Relaxed structures: Pm-3m ScPd3(100) on Fm-3m Cu(100)

2 cells of ScPd3(100) on 5 of Cu(100), with [01-1] along [01-3]; the film is strained by +0.6% and +0.6% in the plane and −0.6% along its normal. The learned potential PET-MAD placed the film on the substrate, for up to three pairs of terminations. DFT then relaxed up to 6 Å on each side of the interface, with the rest of the substrate held and the rest of the film rigid, and the same atoms of each slab alone.

The interface (35 Cu, 18 Pd and 6 Sc atoms), relaxed in r2SCAN+rVV10:
59
Lattice="2.5239 5.0479 0 -5.0479 2.5239 0 0 0 35.84" pbc="T T F"
Cu -2.524 2.523 6.752
Cu 0 2.523 6.752
Cu -2.524 5.047 6.752
Cu 0 5.047 6.752
Cu -2.524 7.57 6.752
Cu -1.263 1.261 8.47
Cu -3.787 3.784 8.47
Cu -1.263 3.784 8.47
Cu 1.261 3.784 8.47
Cu -1.263 6.308 8.47
Cu 0.001 0.001 10.247
Cu -2.523 2.525 10.247
Cu 0.001 2.525 10.247
Cu -2.523 5.049 10.247
Cu 0.001 5.049 10.247
Cu -1.262 1.262 12.001
Cu -3.786 3.786 12.001
Cu -1.262 3.786 12.001
Cu 1.262 3.786 12.001
Cu -1.262 6.31 12.001
Cu -2.526 2.526 13.777
Cu 0 2.524 13.762
Cu -2.522 5.045 13.777
Cu 0.003 5.05 13.777
Cu 2.522 5.045 13.777
Cu -1.25 1.285 15.543
Cu -3.809 3.797 15.543
Cu -1.239 3.774 15.543
Cu 1.251 3.762 15.543
Cu -1.261 6.309 15.542
Cu -2.552 2.564 17.264
Cu -2.495 5.007 17.263
Cu 2.484 5.019 17.264
Cu 0.041 5.076 17.264
Cu 0 2.523 17.452
Pd -1.677 1.42 19.286
Pd -3.946 3.369 19.286
Pd 1.677 3.625 19.285
Pd -1.103 4.199 19.285
Pd -1.261 6.307 21.197
Pd 0.001 2.522 21.268
Sc -2.523 3.783 21.427
Sc 1.264 5.046 21.427
Pd -1.897 1.891 23.272
Pd -4.417 3.148 23.272
Pd -0.629 4.421 23.272
Pd -3.148 5.676 23.272
Pd 0.001 2.523 25.245
Sc -2.523 3.782 25.221
Sc 1.263 5.044 25.221
Pd -1.261 6.309 25.245
Pd -1.89 1.89 27.227
Pd -4.416 3.152 27.225
Pd -0.63 4.414 27.225
Pd -3.152 5.676 27.227
Pd 0.001 2.52 29.131
Sc -2.523 3.782 29.123
Sc 1.263 5.044 29.123
Pd -1.261 6.306 29.131

The strained slab of Pm-3m ScPd3(100) alone (18 Pd and 6 Sc atoms), relaxed in r2SCAN+rVV10:
24
Lattice="2.5239 5.0479 0 -5.0479 2.5239 0 0 0 23.04" pbc="T T F"
Pd -1.89 1.888 6.664
Pd -4.414 3.15 6.664
Pd -0.628 4.412 6.664
Pd -3.152 5.674 6.664
Pd 0.003 2.519 8.578
Sc -2.521 3.781 8.552
Sc 1.265 5.043 8.552
Pd -1.259 6.305 8.578
Pd -1.89 1.888 10.527
Pd -4.414 3.151 10.527
Pd -0.628 4.413 10.527
Pd -3.152 5.674 10.527
Pd 0.003 2.521 12.477
Sc -2.521 3.78 12.453
Sc 1.265 5.042 12.453
Pd -1.259 6.307 12.477
Pd -1.888 1.887 14.458
Pd -4.414 3.149 14.457
Pd -0.628 4.412 14.457
Pd -3.15 5.673 14.458
Pd 0.002 2.518 16.362
Sc -2.521 3.779 16.355
Sc 1.265 5.041 16.355
Pd -1.26 6.304 16.362

The interface (35 Cu, 18 Pd and 6 Sc atoms), relaxed in r2SCAN+rVV10:
59
Lattice="2.5239 5.0479 0 -5.0479 2.5239 0 0 0 35.84" pbc="T T F"
Cu -2.524 2.523 6.694
Cu 0 2.523 6.694
Cu -2.524 5.047 6.694
Cu 0 5.047 6.694
Cu -2.524 7.57 6.694
Cu -1.263 1.261 8.412
Cu -3.787 3.784 8.412
Cu -1.263 3.784 8.412
Cu 1.261 3.784 8.412
Cu -1.263 6.308 8.412
Cu 0.001 0.001 10.19
Cu -2.523 2.525 10.19
Cu 0.001 2.525 10.19
Cu -2.523 5.049 10.19
Cu 0.001 5.049 10.19
Cu -1.262 1.262 11.944
Cu -3.786 3.786 11.944
Cu -1.262 3.786 11.944
Cu 1.262 3.786 11.944
Cu -1.262 6.31 11.944
Cu -5.036 2.518 13.727
Cu -2.518 2.521 13.725
Cu -0.004 2.527 13.725
Cu 0.001 5.049 13.705
Cu -2.535 5.054 13.728
Cu -1.26 1.234 15.492
Cu -3.787 3.785 15.486
Cu -1.259 3.816 15.491
Cu 1.233 3.809 15.492
Cu -1.23 6.288 15.492
Cu -0.05 2.477 17.215
Cu -2.469 2.577 17.21
Cu -2.579 5.098 17.231
Cu -2.466 7.514 17.238
Cu 0.004 5.054 17.409
Pd 0.897 3.305 19.342
Pd -3.386 1.774 19.353
Sc -0.702 0.837 19.567
Sc -1.792 4.239 19.565
Pd -3.771 3.802 21.346
Pd -1.248 2.538 21.433
Pd 0.014 5.061 21.4
Pd -2.51 6.325 21.458
Sc -0.608 0.626 23.431
Pd -3.132 1.919 23.375
Pd 0.637 3.157 23.376
Sc -1.888 4.451 23.431
Pd -1.247 2.539 25.333
Pd -3.772 3.8 25.332
Pd 0.014 5.062 25.332
Pd -2.509 6.325 25.333
Pd -3.141 1.908 27.278
Pd 0.645 3.17 27.278
Sc -0.615 0.646 27.352
Sc -1.877 4.432 27.352
Pd -1.247 2.538 29.19
Pd -3.773 3.8 29.19
Pd 0.013 5.062 29.19
Pd -2.509 6.324 29.19

The strained slab of Pm-3m ScPd3(100) alone (18 Pd and 6 Sc atoms), relaxed in r2SCAN+rVV10:
24
Lattice="2.5239 5.0479 0 -5.0479 2.5239 0 0 0 23.04" pbc="T T F"
Pd -3.136 1.91 6.663
Pd 0.65 3.172 6.663
Sc -0.612 0.648 6.762
Sc -1.874 4.434 6.762
Pd -1.243 2.541 8.573
Pd -3.767 3.803 8.573
Pd 0.019 5.065 8.573
Pd -2.505 6.327 8.573
Sc -0.612 0.648 10.594
Pd -3.136 1.91 10.557
Pd 0.65 3.172 10.557
Sc -1.874 4.434 10.594
Pd -1.243 2.542 12.505
Pd -3.768 3.803 12.504
Pd 0.018 5.065 12.504
Pd -2.505 6.328 12.505
Pd -3.136 1.911 14.45
Pd 0.65 3.173 14.45
Sc -0.61 0.649 14.524
Sc -1.872 4.434 14.524
Pd -1.243 2.541 16.362
Pd -3.769 3.803 16.362
Pd 0.017 5.065 16.362
Pd -2.505 6.327 16.362
